Relaxed surfaces of AuPt7Ni24BGe30Si (P1)

Miller indices refer to the conventional cell with roughly a = 10.8 Å, b = 7.0 Å, c = 11.9 Å, alpha = 90.1°, beta = 89.8°, gamma = 90.1°. A slab's termination, or an adsorbate's site, needn't be the most stable one. Unless it was free, the lattice is the bulk crystal's, which may come from another functional.

A (01-1) slab (2 Au, 2 B, 60 Ge, 48 Ni, 14 Pt and 2 Si atoms), relaxed in r2SCAN with the first 48 atoms held:
128
Lattice="10.8237 0 0 0.0332 13.7357 0 0 0 25.4141" pbc="T T F"
Ni 5.278 2.469 10.999
Au 10.811 2.548 11.03
Ni 8.008 5.916 11.023
Ni 5.271 9.363 10.982
Pt 10.791 9.42 10.997
Ni 2.754 12.795 10.964
Ni 2.692 5.961 11.073
Ni 8.081 12.846 11.1
Ni 5.304 5.371 11.344
Ni 10.808 5.362 11.333
Ni 5.318 12.248 11.312
Pt 8.114 1.809 11.422
Ni 2.643 1.925 11.358
Ni 2.649 8.785 11.352
Pt 7.976 8.806 11.371
Ni 10.631 12.54 11.558
Ge 9.749 7.286 12.127
Ge 4.273 0.498 12.203
Ge 3.694 3.908 12.223
Ge 4.305 7.381 12.192
Ge 3.691 10.796 12.176
B 9.409 0.324 12.279
Ge 9.033 4.054 12.261
Ge 9.073 10.928 12.254
Ge 1.718 12.551 13.135
Ge 6.182 2.28 13.196
Ge 1.658 5.618 13.187
Ge 6.886 5.613 13.17
Ge 1.067 9.196 13.214
Ge 6.185 9.156 13.204
Ge 6.895 12.477 13.179
Ge 1.063 2.304 13.276
Pt 7.963 0.833 14.03
Ni 10.758 4.264 14.026
Ni 2.694 7.677 13.964
Ni 10.77 11.14 14.02
Pt 10.69 0.237 14.098
Ni 2.726 0.885 14.051
Ni 5.24 4.239 14.1
Pt 7.968 7.707 14.064
Ni 5.233 11.146 14.066
Ni 2.639 10.62 14.342
Ni 5.266 0.306 14.41
Ni 2.674 3.663 14.418
Ni 7.936 3.652 14.351
Ni 5.289 7.116 14.387
Pt 10.796 7.146 14.36
Ni 7.94 10.528 14.355
Ge 1.775 2.262 7.201
Ge 0.987 5.848 7.222
Ge 6.162 5.817 7.185
Ge 1.795 9.188 7.225
Ge 6.146 12.66 7.202
Ge 6.897 2.261 7.251
Ge 6.926 9.155 7.255
Ge 1.023 12.719 7.262
Ni 2.654 4.369 8.088
Pt 7.944 4.387 8.128
Pt 7.977 11.276 8.141
Ni 0.045 0.938 8.176
Pt 0.011 3.721 8.244
Ni 0.052 7.807 8.171
Ni 5.306 7.806 8.233
Ni 2.703 11.312 8.225
Ni 5.28 0.886 8.259
Pt 0.029 10.623 8.26
Ni 7.851 0.244 8.359
Ni 5.348 3.699 8.443
Ni 7.872 7.126 8.383
Ni 2.594 7.171 8.401
Ni 2.623 0.252 8.473
Ni 5.349 10.638 8.457
Ge 9.005 2.184 8.943
Ge 9.036 9.086 8.947
Ge 3.631 2.315 9.127
Ge 4.272 5.726 9.11
Ge 9.724 5.844 9.091
Ge 3.648 9.209 9.126
Si 4.345 12.619 9.131
Ge 9.741 12.743 9.182
Ge 1.026 0.405 10.222
Ge 6.342 0.445 10.232
Ge 1.724 4.052 10.157
Ge 1.058 7.314 10.204
Ge 6.326 7.31 10.215
Ge 1.639 10.926 10.223
Ge 6.911 3.939 10.293
Ge 6.919 10.881 10.29
Si 4.276 2.267 15.133
Ge 9.687 2.321 15.117
Ge 9.027 5.596 15.059
Ge 3.649 5.713 15.146
Ge 3.664 12.604 15.133
Ge 4.185 9.108 15.152
Ge 9.683 9.249 15.219
Ge 9.095 12.44 15.176
Ge 1.539 0.567 16.283
Ge 0.973 3.837 16.282
Ge 6.301 3.838 16.286
Ge 1.635 7.368 16.349
Ge 0.967 10.724 16.279
Ge 6.308 10.696 16.257
Ge 6.976 0.498 16.367
Ge 6.985 7.342 16.4
Ni 2.753 2.496 16.856
Ni 5.23 5.9 16.929
Ni 5.236 12.772 16.922
Ni 8.124 2.506 17.012
Ni 8.091 9.349 17.019
Ni 2.706 9.371 17.007
Ni 5.231 1.821 17.109
Ni 10.558 2.006 17.243
Ni 2.672 5.241 17.181
Ni 5.238 8.693 17.164
Ni 10.689 8.7 17.226
Ni 2.666 12.132 17.151
Pt 10.718 12.83 17.162
Pt 8.145 5.153 17.299
Pt 8 12.097 17.347
B 9.617 3.716 17.535
Au 10.8 5.862 17.509
Ge 3.58 0.418 17.992
Ge 4.337 10.748 18.048
Ge 4.336 3.84 18.053
Ge 3.629 7.258 18.076
Ge 8.925 0.556 18.284
Ge 8.882 7.453 18.325
Ge 9.787 10.618 18.28

A (01-1) slab (2 Au, 2 B, 60 Ge, 48 Ni, 14 Pt and 2 Si atoms), relaxed in r2SCAN with the first 64 atoms held:
128
Lattice="10.8237 0 0 0.0332 13.7357 0 0 0 25.4141" pbc="T T F"
Ge 6.162 5.817 5.935
Ge 1.775 2.262 5.951
Ge 6.897 2.261 6.001
Ge 0.987 5.848 5.972
Ge 1.795 9.188 5.975
Ge 6.926 9.155 6.005
Ge 1.023 12.719 6.012
Ge 6.146 12.66 5.952
Ni 2.654 4.369 6.838
Ni 0.045 0.938 6.926
Pt 7.944 4.387 6.878
Ni 0.052 7.807 6.921
Pt 7.977 11.276 6.891
Ni 5.28 0.886 7.009
Pt 0.011 3.721 6.994
Ni 5.306 7.806 6.983
Pt 0.029 10.623 7.01
Ni 2.703 11.312 6.975
Ni 7.851 0.244 7.109
Ni 7.872 7.126 7.133
Ni 2.623 0.252 7.223
Ni 5.348 3.699 7.193
Ni 2.594 7.171 7.151
Ni 5.349 10.638 7.207
Ge 9.005 2.184 7.693
Ge 9.036 9.086 7.697
Ge 9.724 5.844 7.841
Ge 3.631 2.315 7.877
Ge 4.272 5.726 7.86
Ge 3.648 9.209 7.876
Si 4.345 12.619 7.881
Ge 9.741 12.743 7.932
Ge 1.724 4.052 8.907
Ge 1.026 0.405 8.972
Ge 6.342 0.445 8.982
Ge 6.911 3.939 9.043
Ge 1.058 7.314 8.954
Ge 6.326 7.31 8.965
Ge 1.639 10.926 8.973
Ge 6.919 10.881 9.04
Ni 5.278 2.469 9.749
Ni 5.271 9.363 9.732
Pt 10.791 9.42 9.747
Ni 2.754 12.795 9.714
Au 10.811 2.548 9.78
Ni 8.008 5.916 9.773
Ni 2.692 5.961 9.823
Ni 8.081 12.846 9.85
Ni 2.643 1.925 10.108
Ni 5.304 5.371 10.094
Ni 10.808 5.362 10.083
Ni 2.649 8.785 10.102
Pt 7.976 8.806 10.121
Ni 5.318 12.248 10.062
Pt 8.114 1.809 10.172
Ni 10.631 12.54 10.308
Ge 9.749 7.286 10.877
Ge 4.305 7.381 10.942
Ge 3.691 10.796 10.926
B 9.409 0.324 11.029
Ge 4.273 0.498 10.953
Ge 3.694 3.908 10.973
Ge 9.033 4.054 11.011
Ge 9.073 10.928 11.004
Ge 6.206 2.234 11.948
Ge 1.635 5.564 11.936
Ge 6.888 5.577 11.933
Ge 6.889 12.396 11.941
Ge 1.73 12.497 11.89
Ge 1.086 2.259 12.025
Ge 1.062 9.139 11.968
Ge 6.21 9.104 11.965
Pt 10.697 0.179 12.739
Ni 2.669 7.6 12.728
Pt 7.944 0.716 12.79
Ni 10.787 11.069 12.798
Ni 2.697 0.832 12.903
Ni 5.266 4.182 12.885
Ni 10.78 4.188 12.882
Pt 7.964 7.646 12.876
Ni 5.25 11.064 12.855
Ni 5.29 0.266 13.146
Ni 2.657 3.636 13.137
Ni 7.922 3.61 13.063
Ni 5.307 7.086 13.114
Pt 10.828 7.098 13.115
Ni 7.943 10.487 13.084
Ni 2.603 10.57 13.081
Ge 9.045 5.538 13.825
Si 4.284 2.231 13.872
Ge 9.669 2.238 13.857
Ge 3.663 5.668 13.893
Ge 4.164 9.055 13.901
Ge 9.133 12.385 13.933
Ge 3.681 12.544 13.886
Ge 9.685 9.197 13.981
Ge 1.519 0.513 15.048
Ge 6.316 3.782 15.048
Ge 6.316 10.627 15.021
Ge 0.97 10.667 15.05
Ge 6.981 0.43 15.129
Ge 0.972 3.774 15.075
Ge 1.639 7.307 15.112
Ge 6.985 7.276 15.193
Ni 2.765 2.434 15.583
Ni 5.227 5.838 15.682
Ni 5.241 12.707 15.678
Ni 5.24 1.763 15.85
Ni 8.124 2.44 15.767
Ni 2.706 9.31 15.773
Ni 8.099 9.285 15.777
Ni 2.683 5.182 15.931
Ni 5.229 8.631 15.912
Ni 2.671 12.075 15.906
Pt 10.717 12.773 15.932
Ni 10.549 1.932 15.993
Ni 10.696 8.643 15.987
Pt 8.157 5.089 16.066
Pt 8.007 12.031 16.095
B 9.623 3.649 16.284
Au 10.809 5.812 16.29
Ge 3.587 0.366 16.727
Ge 4.339 3.774 16.805
Ge 3.63 7.195 16.84
Ge 4.338 10.687 16.805
Ge 8.917 0.493 17.048
Ge 9.787 10.551 17.045
Ge 8.895 7.396 17.099

A (01-1) slab (2 Au, 2 B, 60 Ge, 48 Ni, 14 Pt and 2 Si atoms), relaxed in r2SCAN with the first 64 atoms held:
128
Lattice="10.8237 0 0 0.0332 13.7357 0 0 0 25.4141" pbc="T T F"
Ge 8.882 7.453 5.839
Ge 8.925 0.556 5.88
Ge 9.787 10.618 5.884
Ge 4.336 3.84 6.111
Ge 3.629 7.258 6.088
Ge 4.337 10.748 6.116
Ge 3.58 0.418 6.172
B 9.617 3.716 6.63
Au 10.8 5.862 6.655
Pt 8 12.097 6.818
Ni 10.558 2.006 6.921
Pt 8.145 5.153 6.865
Ni 10.689 8.7 6.938
Ni 2.672 5.241 6.984
Ni 5.238 8.693 7.001
Ni 2.666 12.132 7.014
Pt 10.718 12.83 7.002
Ni 5.231 1.821 7.055
Ni 8.091 9.349 7.145
Ni 8.124 2.506 7.152
Ni 5.23 5.9 7.235
Ni 2.706 9.371 7.157
Ni 5.236 12.772 7.242
Ni 2.753 2.496 7.308
Ge 6.976 0.498 7.797
Ge 6.985 7.342 7.764
Ge 1.635 7.368 7.816
Ge 1.539 0.567 7.881
Ge 0.973 3.837 7.883
Ge 6.301 3.838 7.879
Ge 0.967 10.724 7.885
Ge 6.308 10.696 7.908
Ge 9.683 9.249 8.945
Si 4.276 2.267 9.031
Ge 9.687 2.321 9.047
Ge 3.649 5.713 9.018
Ge 4.185 9.108 9.012
Ge 9.095 12.44 8.988
Ge 3.664 12.604 9.031
Ge 9.027 5.596 9.106
Ni 2.674 3.663 9.747
Ni 5.266 0.306 9.754
Ni 7.936 3.652 9.813
Ni 5.289 7.116 9.777
Pt 10.796 7.146 9.804
Ni 7.94 10.528 9.809
Ni 2.639 10.62 9.822
Pt 10.69 0.237 10.067
Pt 7.963 0.833 10.134
Ni 2.726 0.885 10.113
Ni 5.24 4.239 10.064
Ni 10.758 4.264 10.138
Pt 7.968 7.707 10.101
Ni 5.233 11.146 10.098
Ni 10.77 11.14 10.144
Ni 2.694 7.677 10.2
Ge 1.063 2.304 10.888
Ge 1.067 9.196 10.95
Ge 6.182 2.28 10.968
Ge 1.658 5.618 10.977
Ge 6.886 5.613 10.994
Ge 6.185 9.156 10.96
Ge 6.895 12.477 10.986
Ge 1.718 12.551 11.029
B 9.402 0.366 11.896
Ge 9.048 4.091 11.924
Ge 9.045 10.979 11.914
Ge 4.253 0.574 11.958
Ge 3.688 3.969 11.959
Ge 4.296 7.441 11.972
Ge 3.713 10.85 11.988
Ge 9.729 7.341 12.057
Ni 10.622 12.579 12.606
Pt 8.13 1.88 12.786
Ni 2.636 2.005 12.842
Ni 5.298 5.437 12.831
Ni 2.653 8.868 12.833
Ni 5.318 12.338 12.849
Ni 10.775 5.436 12.898
Pt 7.99 8.879 12.884
Ni 2.704 6.017 13.047
Ni 8.099 12.914 13.019
Ni 8.042 5.946 13.123
Pt 10.759 9.481 13.106
Ni 5.252 2.521 13.15
Au 10.787 2.588 13.155
Ni 5.258 9.396 13.171
Ni 2.785 12.861 13.156
Ge 1.033 0.445 13.93
Ge 6.348 0.506 13.932
Ge 6.899 3.989 13.874
Ge 6.333 7.342 13.948
Ge 1.617 10.992 13.91
Ge 6.891 10.952 13.884
Ge 1.71 4.116 14.005
Ge 1.065 7.385 13.957
Ge 3.646 9.274 15.041
Si 4.346 12.682 15.029
Ge 9.734 12.801 14.974
Ge 3.632 2.383 15.052
Ge 4.259 5.788 15.052
Ge 9.722 5.91 15.104
Ge 9.003 2.25 15.256
Ge 9.042 9.147 15.258
Ni 2.625 0.314 15.678
Ni 5.345 3.766 15.726
Ni 5.343 10.701 15.722
Ni 7.848 0.306 15.803
Ni 2.591 7.238 15.769
Ni 7.864 7.189 15.785
Ni 5.281 0.948 15.904
Pt 0.014 3.785 15.935
Ni 5.3 7.866 15.925
Pt 0.031 10.685 15.887
Ni 2.695 11.377 15.912
Ni 0.049 0.995 15.977
Pt 7.936 4.451 16.04
Ni 0.062 7.87 16.003
Pt 7.971 11.343 16.026
Ni 2.65 4.43 16.077
Ge 6.889 2.324 16.925
Ge 6.914 9.216 16.912
Ge 1.799 9.261 16.937
Ge 1.027 12.779 16.894
Ge 1.772 2.317 16.965
Ge 0.992 5.911 16.956
Ge 6.15 5.88 16.982
Ge 6.143 12.729 16.971

A (01-1) slab with H2O added as an adsorbate (2 Au, 2 B, 60 Ge, 2 H, 48 Ni, 1 O, 14 Pt and 2 Si atoms), relaxed in r2SCAN with the first 64 atoms held:
131
Lattice="10.8237 0 0 0.0332 13.7357 0 0 0 25.4141" pbc="T T F"
Ge 6.162 5.817 5.935
Ge 1.775 2.262 5.951
Ge 6.897 2.261 6.001
Ge 0.987 5.848 5.972
Ge 1.795 9.188 5.975
Ge 6.926 9.155 6.005
Ge 1.023 12.719 6.012
Ge 6.146 12.66 5.952
Ni 2.654 4.369 6.838
Ni 0.045 0.938 6.926
Pt 7.944 4.387 6.878
Ni 0.052 7.807 6.921
Pt 7.977 11.276 6.891
Ni 5.28 0.886 7.009
Pt 0.011 3.721 6.994
Ni 5.306 7.806 6.983
Pt 0.029 10.623 7.01
Ni 2.703 11.312 6.975
Ni 7.851 0.244 7.109
Ni 7.872 7.126 7.133
Ni 2.623 0.252 7.223
Ni 5.348 3.699 7.193
Ni 2.594 7.171 7.151
Ni 5.349 10.638 7.207
Ge 9.005 2.184 7.693
Ge 9.036 9.086 7.697
Ge 9.724 5.844 7.841
Ge 3.631 2.315 7.877
Ge 4.272 5.726 7.86
Ge 3.648 9.209 7.876
Si 4.345 12.619 7.881
Ge 9.741 12.743 7.932
Ge 1.724 4.052 8.907
Ge 1.026 0.405 8.972
Ge 6.342 0.445 8.982
Ge 6.911 3.939 9.043
Ge 1.058 7.314 8.954
Ge 6.326 7.31 8.965
Ge 1.639 10.926 8.973
Ge 6.919 10.881 9.04
Ni 5.278 2.469 9.749
Ni 5.271 9.363 9.732
Pt 10.791 9.42 9.747
Ni 2.754 12.795 9.714
Au 10.811 2.548 9.78
Ni 8.008 5.916 9.773
Ni 2.692 5.961 9.823
Ni 8.081 12.846 9.85
Ni 2.643 1.925 10.108
Ni 5.304 5.371 10.094
Ni 10.808 5.362 10.083
Ni 2.649 8.785 10.102
Pt 7.976 8.806 10.121
Ni 5.318 12.248 10.062
Pt 8.114 1.809 10.172
Ni 10.631 12.54 10.308
Ge 9.749 7.286 10.877
Ge 4.305 7.381 10.942
Ge 3.691 10.796 10.926
B 9.409 0.324 11.029
Ge 4.273 0.498 10.953
Ge 3.694 3.908 10.973
Ge 9.033 4.054 11.011
Ge 9.073 10.928 11.004
Ge 6.224 2.234 11.944
Ge 1.629 5.562 11.935
Ge 6.897 5.573 11.931
Ge 6.898 12.402 11.945
Ge 1.729 12.498 11.887
Ge 1.079 2.257 12.024
Ge 1.06 9.136 11.968
Ge 6.208 9.107 11.963
Pt 10.706 0.178 12.743
Ni 2.666 7.601 12.732
Pt 7.96 0.726 12.805
Ni 10.791 11.07 12.795
Ni 2.697 0.839 12.907
Ni 5.269 4.185 12.868
Ni 10.769 4.182 12.873
Pt 7.962 7.651 12.871
Ni 5.246 11.071 12.854
Ni 5.295 0.253 13.128
Ni 2.664 3.63 13.121
Ni 7.941 3.602 13.077
Ni 5.305 7.081 13.108
Pt 10.823 7.096 13.117
Ni 7.931 10.491 13.086
Ni 2.604 10.569 13.077
Ge 9.038 5.54 13.825
Si 4.305 2.228 13.854
Ge 9.686 2.221 13.942
Ge 3.664 5.663 13.899
Ge 4.16 9.051 13.905
Ge 9.134 12.385 13.927
Ge 3.675 12.549 13.893
Ge 9.679 9.202 13.975
Ge 1.5 0.518 15.045
Ge 0.993 3.78 15.022
Ge 6.291 3.782 15.037
Ge 6.296 10.627 15.021
Ge 0.967 10.667 15.045
Ge 6.957 0.423 15.113
Ge 1.635 7.299 15.114
Ge 6.963 7.297 15.179
Ni 2.782 2.434 15.531
Ni 5.224 5.838 15.692
Ni 5.225 12.707 15.689
Ni 8.089 2.442 15.787
Ni 2.696 9.306 15.776
Ni 8.09 9.293 15.77
Ni 5.239 1.768 15.851
Ni 2.679 5.176 15.941
Ni 5.213 8.638 15.924
Ni 2.659 12.077 15.906
Pt 10.706 12.769 15.939
Ni 10.686 8.638 15.978
Ni 10.54 2.011 16.137
Pt 8.105 5.115 16.061
Pt 7.996 12.022 16.083
B 9.55 3.687 16.299
Au 10.783 5.789 16.266
Ge 3.573 0.377 16.741
Ge 4.328 3.763 16.821
Ge 3.62 7.19 16.847
Ge 4.321 10.695 16.81
Ge 8.865 0.479 17.027
Ge 9.781 10.545 17.041
Ge 8.877 7.403 17.089
H 1.257 1.377 18.121
O 0.618 2.105 18.081
H 1.165 2.905 18.083

A (01-1) slab with H2O added as an adsorbate (2 Au, 2 B, 60 Ge, 2 H, 48 Ni, 1 O, 14 Pt and 2 Si atoms), relaxed in r2SCAN with the first 64 atoms held:
131
Lattice="10.8237 0 0 0.0332 13.7357 0 0 0 25.4141" pbc="T T F"
Ge 8.882 7.453 5.839
Ge 8.925 0.556 5.88
Ge 9.787 10.618 5.884
Ge 4.336 3.84 6.111
Ge 3.629 7.258 6.088
Ge 4.337 10.748 6.116
Ge 3.58 0.418 6.172
B 9.617 3.716 6.63
Au 10.8 5.862 6.655
Pt 8 12.097 6.818
Ni 10.558 2.006 6.921
Pt 8.145 5.153 6.865
Ni 10.689 8.7 6.938
Ni 2.672 5.241 6.984
Ni 5.238 8.693 7.001
Ni 2.666 12.132 7.014
Pt 10.718 12.83 7.002
Ni 5.231 1.821 7.055
Ni 8.091 9.349 7.145
Ni 8.124 2.506 7.152
Ni 5.23 5.9 7.235
Ni 2.706 9.371 7.157
Ni 5.236 12.772 7.242
Ni 2.753 2.496 7.308
Ge 6.976 0.498 7.797
Ge 6.985 7.342 7.764
Ge 1.635 7.368 7.816
Ge 1.539 0.567 7.881
Ge 0.973 3.837 7.883
Ge 6.301 3.838 7.879
Ge 0.967 10.724 7.885
Ge 6.308 10.696 7.908
Ge 9.683 9.249 8.945
Si 4.276 2.267 9.031
Ge 9.687 2.321 9.047
Ge 3.649 5.713 9.018
Ge 4.185 9.108 9.012
Ge 9.095 12.44 8.988
Ge 3.664 12.604 9.031
Ge 9.027 5.596 9.106
Ni 2.674 3.663 9.747
Ni 5.266 0.306 9.754
Ni 7.936 3.652 9.813
Ni 5.289 7.116 9.777
Pt 10.796 7.146 9.804
Ni 7.94 10.528 9.809
Ni 2.639 10.62 9.822
Pt 10.69 0.237 10.067
Pt 7.963 0.833 10.134
Ni 2.726 0.885 10.113
Ni 5.24 4.239 10.064
Ni 10.758 4.264 10.138
Pt 7.968 7.707 10.101
Ni 5.233 11.146 10.098
Ni 10.77 11.14 10.144
Ni 2.694 7.677 10.2
Ge 1.063 2.304 10.888
Ge 1.067 9.196 10.95
Ge 6.182 2.28 10.968
Ge 1.658 5.618 10.977
Ge 6.886 5.613 10.994
Ge 6.185 9.156 10.96
Ge 6.895 12.477 10.986
Ge 1.718 12.551 11.029
B 9.401 0.361 11.886
Ge 9.064 4.091 11.921
Ge 9.041 10.972 11.909
Ge 4.251 0.58 11.961
Ge 3.676 3.972 11.966
Ge 4.298 7.438 11.968
Ge 3.713 10.851 11.989
Ge 9.734 7.335 12.056
Ni 10.614 12.574 12.595
Pt 8.15 1.879 12.779
Ni 5.292 5.43 12.836
Ni 2.656 8.863 12.828
Ni 5.32 12.338 12.85
Ni 2.643 2.011 12.869
Ni 10.799 5.433 12.905
Pt 7.989 8.871 12.882
Ni 2.707 6.024 13.043
Ni 8.093 12.911 13.016
Ni 5.246 2.525 13.146
Ni 8.047 5.946 13.116
Pt 10.757 9.482 13.1
Au 10.821 2.626 13.175
Ni 5.253 9.398 13.165
Ni 2.789 12.863 13.151
Ge 1.019 0.446 13.904
Ge 6.354 0.516 13.931
Ge 6.911 3.984 13.86
Ge 6.329 7.338 13.947
Ge 1.062 7.388 13.943
Ge 6.891 10.947 13.882
Ge 1.616 10.996 13.905
Ge 1.747 4.148 14.102
Ge 3.643 9.275 15.036
Si 4.344 12.681 15.028
Ge 9.718 12.779 14.955
Ge 3.624 2.377 15.078
Ge 4.245 5.773 15.058
Ge 9.717 5.902 15.08
Ge 8.991 2.254 15.237
Ge 9.022 9.149 15.25
Ni 2.605 0.3 15.652
Ni 5.369 3.745 15.681
Ni 2.577 7.24 15.749
Ni 5.339 10.699 15.715
Ni 7.853 0.302 15.805
Ni 7.866 7.184 15.778
Ni 5.285 0.947 15.903
Ni 10.819 0.962 15.939
Ni 5.297 7.866 15.919
Pt 10.845 10.675 15.875
Ni 2.688 11.377 15.91
Pt 0.01 3.773 15.972
Pt 7.949 4.443 16.036
Ni 0.042 7.879 15.976
Pt 7.961 11.336 16.029
Ni 2.663 4.412 16.221
Ge 6.895 2.321 16.932
Ge 0.924 5.93 16.943
Ge 6.906 9.209 16.926
Ge 1.791 9.254 16.922
Ge 1.004 12.769 16.887
Ge 1.699 2.208 16.975
Ge 6.186 5.889 16.963
Ge 6.14 12.727 16.968
H 4.15 5.16 18.249
O 3.377 4.564 18.274
H 3.733 3.705 18.536

A (01-1) slab with H2O added as an adsorbate (2 Au, 2 B, 60 Ge, 2 H, 48 Ni, 1 O, 14 Pt and 2 Si atoms), relaxed in r2SCAN with the first 64 atoms held:
131
Lattice="10.8237 0 0 0.0332 13.7357 0 0 0 25.4141" pbc="T T F"
Ge 8.882 7.453 5.839
Ge 8.925 0.556 5.88
Ge 9.787 10.618 5.884
Ge 4.336 3.84 6.111
Ge 3.629 7.258 6.088
Ge 4.337 10.748 6.116
Ge 3.58 0.418 6.172
B 9.617 3.716 6.63
Au 10.8 5.862 6.655
Pt 8 12.097 6.818
Ni 10.558 2.006 6.921
Pt 8.145 5.153 6.865
Ni 10.689 8.7 6.938
Ni 2.672 5.241 6.984
Ni 5.238 8.693 7.001
Ni 2.666 12.132 7.014
Pt 10.718 12.83 7.002
Ni 5.231 1.821 7.055
Ni 8.091 9.349 7.145
Ni 8.124 2.506 7.152
Ni 5.23 5.9 7.235
Ni 2.706 9.371 7.157
Ni 5.236 12.772 7.242
Ni 2.753 2.496 7.308
Ge 6.976 0.498 7.797
Ge 6.985 7.342 7.764
Ge 1.635 7.368 7.816
Ge 1.539 0.567 7.881
Ge 0.973 3.837 7.883
Ge 6.301 3.838 7.879
Ge 0.967 10.724 7.885
Ge 6.308 10.696 7.908
Ge 9.683 9.249 8.945
Si 4.276 2.267 9.031
Ge 9.687 2.321 9.047
Ge 3.649 5.713 9.018
Ge 4.185 9.108 9.012
Ge 9.095 12.44 8.988
Ge 3.664 12.604 9.031
Ge 9.027 5.596 9.106
Ni 2.674 3.663 9.747
Ni 5.266 0.306 9.754
Ni 7.936 3.652 9.813
Ni 5.289 7.116 9.777
Pt 10.796 7.146 9.804
Ni 7.94 10.528 9.809
Ni 2.639 10.62 9.822
Pt 10.69 0.237 10.067
Pt 7.963 0.833 10.134
Ni 2.726 0.885 10.113
Ni 5.24 4.239 10.064
Ni 10.758 4.264 10.138
Pt 7.968 7.707 10.101
Ni 5.233 11.146 10.098
Ni 10.77 11.14 10.144
Ni 2.694 7.677 10.2
Ge 1.063 2.304 10.888
Ge 1.067 9.196 10.95
Ge 6.182 2.28 10.968
Ge 1.658 5.618 10.977
Ge 6.886 5.613 10.994
Ge 6.185 9.156 10.96
Ge 6.895 12.477 10.986
Ge 1.718 12.551 11.029
B 9.404 0.364 11.893
Ge 9.05 4.093 11.922
Ge 9.042 10.966 11.915
Ge 4.25 0.581 11.95
Ge 3.676 3.96 11.951
Ge 4.29 7.433 11.963
Ge 3.711 10.848 11.988
Ge 9.724 7.342 12.059
Ni 10.62 12.574 12.605
Pt 8.135 1.876 12.785
Ni 2.634 1.999 12.844
Ni 5.29 5.415 12.815
Ni 2.653 8.865 12.823
Ni 5.309 12.346 12.83
Ni 10.781 5.436 12.892
Pt 7.982 8.866 12.925
Ni 2.705 6.016 13.042
Ni 8.1 12.91 13.025
Ni 5.245 2.525 13.143
Ni 8.042 5.945 13.129
Pt 10.767 9.482 13.105
Au 10.789 2.584 13.155
Ni 5.25 9.395 13.181
Ni 2.791 12.86 13.154
Ge 1.039 0.441 13.931
Ge 6.348 0.51 13.927
Ge 6.897 3.982 13.873
Ge 6.293 7.315 13.926
Ge 1.617 10.999 13.925
Ge 6.877 10.969 13.864
Ge 1.708 4.118 14.01
Ge 1.078 7.384 13.973
Ge 4.249 5.764 15.04
Ge 3.636 9.274 15.036
Si 4.348 12.687 15.025
Ge 9.756 12.791 14.97
Ge 3.634 2.381 15.053
Ge 9.748 5.901 15.096
Ge 9.119 9.119 15.231
Ge 9.005 2.248 15.252
Ni 2.625 0.313 15.684
Ni 5.356 3.754 15.734
Ni 7.866 7.176 15.727
Ni 5.332 10.722 15.741
Ni 7.865 0.297 15.784
Ni 2.606 7.233 15.792
Ni 5.29 0.953 15.9
Pt 0.018 3.776 15.94
Ni 5.264 7.808 15.936
Pt 0.039 10.681 15.93
Ni 2.702 11.375 15.926
Ni 0.049 0.988 15.976
Pt 7.947 4.451 16.033
Ni 0.094 7.856 16.036
Pt 7.979 11.35 16.017
Ni 2.648 4.419 16.088
Ge 6.916 9.188 16.666
Ge 6.908 2.313 16.946
Ge 1.033 12.78 16.917
Ge 1.777 2.305 16.971
Ge 6.148 5.847 16.975
Ge 1.002 5.899 16.985
Ge 1.834 9.257 16.974
Ge 6.153 12.747 16.967
H 8.639 9.675 18.579
H 8.307 8.177 18.706
O 7.899 9.055 18.68
